Relaxed surfaces of Ti4C3O (R-3m)

Miller indices refer to the conventional cell with roughly a = 3.1 Å, c = 30.1 Å. A slab's termination, or an adsorbate's site, needn't be the most stable one. Unless it was free, the lattice is the bulk crystal's, which may come from another functional.

A (01-18) slab (12 C, 4 O and 16 Ti atoms), relaxed in RPBE:
32
Lattice="3.0925 0 0 0 12.3372 0 0 0 21.4349" pbc="T T F"
C 1.546 1.55 7.423
C 1.546 7.647 7.378
C 1.546 10.764 7.385
O 1.546 4.562 7.471
Ti 0 9.261 7.533
Ti 0 2.905 7.603
Ti 0 6.269 7.553
Ti 0 12.263 7.551
Ti 1.546 1.382 9.618
O 0 3.053 9.605
C 0 6.147 9.595
C 0 9.224 9.61
Ti 1.546 10.739 9.638
C 0 12.301 9.64
Ti 1.546 4.739 9.694
Ti 1.546 7.729 9.659
Ti 0 12.183 11.741
O 1.546 1.533 11.83
Ti 0 3.203 11.817
C 1.546 4.621 11.795
Ti 0 6.183 11.797
C 1.546 7.698 11.825
Ti 0 9.193 11.776
C 1.546 10.776 11.84
Ti 1.546 1.68 13.832
Ti 1.546 4.659 13.884
Ti 1.546 7.661 13.902
Ti 1.546 10.653 13.882
O 0 0.024 13.964
C 0 3.035 14.012
C 0 6.158 14.05
C 0 9.275 14.057

A (01-18) slab with N added as an adsorbate (24 C, 1 N, 8 O and 32 Ti atoms), relaxed in RPBE with the first 32 atoms held:
65
Lattice="6.1851 0 0 0 12.3372 0 0 0 21.4349" pbc="T T F"
C 1.546 7.647 6.128
C 4.639 7.647 6.128
C 1.546 10.764 6.135
C 4.639 10.764 6.135
C 1.546 1.55 6.173
C 4.639 1.55 6.173
O 1.546 4.562 6.221
O 4.639 4.562 6.221
Ti 0 6.269 6.303
Ti 3.093 6.269 6.303
Ti 0 9.261 6.283
Ti 3.093 9.261 6.283
Ti 0 12.263 6.301
Ti 3.093 12.263 6.301
Ti 0 2.905 6.353
Ti 3.093 2.905 6.353
C 0 6.147 8.345
C 3.093 6.147 8.345
Ti 1.546 1.382 8.368
Ti 4.639 1.382 8.368
O 0 3.053 8.355
O 3.093 3.053 8.355
Ti 1.546 4.739 8.444
Ti 4.639 4.739 8.444
Ti 1.546 7.729 8.409
Ti 4.639 7.729 8.409
C 0 9.224 8.36
C 3.093 9.224 8.36
Ti 1.546 10.739 8.388
Ti 4.639 10.739 8.388
C 0 12.301 8.39
C 3.093 12.301 8.39
Ti 0 6.186 10.542
Ti 3.093 6.2 10.53
Ti 0 9.191 10.512
Ti 3.093 9.204 10.521
Ti 0 12.182 10.5
Ti 3.093 12.211 10.484
O 1.558 1.531 10.605
O 4.627 1.531 10.605
Ti 3.093 3.205 10.58
C 1.54 4.616 10.559
C 4.645 4.616 10.559
C 1.546 7.707 10.568
C 4.639 7.707 10.568
C 1.548 10.779 10.581
C 4.637 10.779 10.581
Ti 0 3.176 10.682
Ti 1.586 4.722 12.636
Ti 4.599 4.723 12.636
Ti 1.543 7.687 12.644
Ti 4.642 7.687 12.644
Ti 1.52 10.654 12.618
Ti 4.665 10.655 12.618
O 0 12.232 12.639
O 3.092 0.111 12.704
Ti 1.574 1.661 12.717
Ti 4.611 1.661 12.717
C 0 3.121 12.756
C 3.093 3.068 12.784
C 0 6.19 12.805
C 3.093 6.192 12.796
C 0 9.272 12.79
C 3.093 9.29 12.804
N 0 2.324 13.868

A (0001) slab (6 C, 2 O and 8 Ti atoms), relaxed in RPBE:
16
Lattice="3.0925 0 0 0 5.3564 0 0 0 24.7598" pbc="T T F"
O 0 5.247 7.628
Ti 1.546 0.787 8.656
Ti 0 3.673 8.753
C 0 1.785 9.78
C 1.546 4.461 9.861
Ti 1.546 2.658 11.143
Ti 0 0.013 11.186
C 1.546 0.893 12.38
C 0 3.571 12.38
Ti 0 1.772 13.574
Ti 1.546 4.484 13.617
C 1.546 2.681 14.898
C 0 0.001 14.98
Ti 0 3.469 16.007
Ti 1.546 0.999 16.104
O 0 1.895 17.131
